Relaxed crystal structures

RaSiO3 (P63/mmc), relaxed in r2SCAN:
{"group": "P6_3/mmc", "cell": {"a": 5.834, "c": 4.638}, "sites": [["Ra", "2d", "1/3", "2/3", 0.75], ["Si", "2a", 0, 0, 0], ["O", "6h", 0.1361, 0.2722, 0.25]]}

RaNiO3 (P4mm), relaxed in r2SCAN:
{"group": "P4mm", "cell": {"a": 3.853, "c": 4.5}, "sites": [["Ra", "1a", 0, 0, 0], ["Ni", "1b", 0.5, 0.5, 0.4626], ["O", "1b", 0.5, 0.5, 0.0692], ["O", "2c", 0.5, 0, 0.5213]]}

RaNiO3 (P4mm), relaxed in r2SCAN:
{"group": "P4mm", "cell": {"a": 3.957, "c": 4.056}, "sites": [["Ra", "1a", 0, 0, 0], ["Ni", "1b", 0.5, 0.5, 0.4872], ["O", "1b", 0.5, 0.5, 0.0142], ["O", "2c", 0.5, 0, 0.5065]]}
